Relaxed crystal structures

Ge3SeS5 (P31m), relaxed in r2SCAN+rVV10:
{"group": "P31m", "cell": {"a": 5.961, "c": 5.958}, "sites": [["Ge", "3c", 0.3384, 0, 0], ["Se", "1a", 0, 0, 0.2544], ["S", "2b", "1/3", "2/3", 0.2305], ["S", "3c", 0.6668, 0, 0.7688]]}

MgGeAs2 (Pna21), relaxed in r2SCAN:
{"group": "Pna2_1", "cell": {"a": 7.017, "b": 8.378, "c": 6.733}, "sites": [["Mg", "4a", 0.0913, 0.6215, 0.997], ["Ge", "4a", 0.0726, 0.1268, -0.0009], ["As", "4a", 0.0617, 0.1153, 0.3623], ["As", "4a", 0.0971, 0.636, 0.3862]]}

CaMg3Ge4As8 (P-4), relaxed in r2SCAN+rVV10:
{"group": "P-4", "cell": {"a": 6.141, "c": 10.715}, "sites": [["Ca", "1a", 0, 0, 0], ["Mg", "1d", 0.5, 0.5, 0.5], ["Mg", "2g", 0, 0.5, 0.2554], ["Ge", "1b", 0, 0, 0.5], ["Ge", "1c", 0.5, 0.5, 0], ["Ge", "2g", 0, 0.5, 0.7466], ["As", "4h", 0.2901, 0.2624, 0.1335], ["As", "4h", 0.7803, 0.7512, 0.6232]]}

Mg3ZnGe4As8 (P-4), relaxed in r2SCAN+rVV10:
{"group": "P-4", "cell": {"a": 5.859, "c": 11.141}, "sites": [["Zn", "1a", 0, 0, 0], ["Mg", "1d", 0.5, 0.5, 0.5], ["Mg", "2g", 0, 0.5, 0.248], ["Ge", "1b", 0, 0, 0.5], ["Ge", "1c", 0.5, 0.5, 0], ["Ge", "2g", 0, 0.5, 0.7531], ["As", "4h", 0.2646, 0.243, 0.1204], ["As", "4h", 0.7729, 0.7486, 0.6262]]}
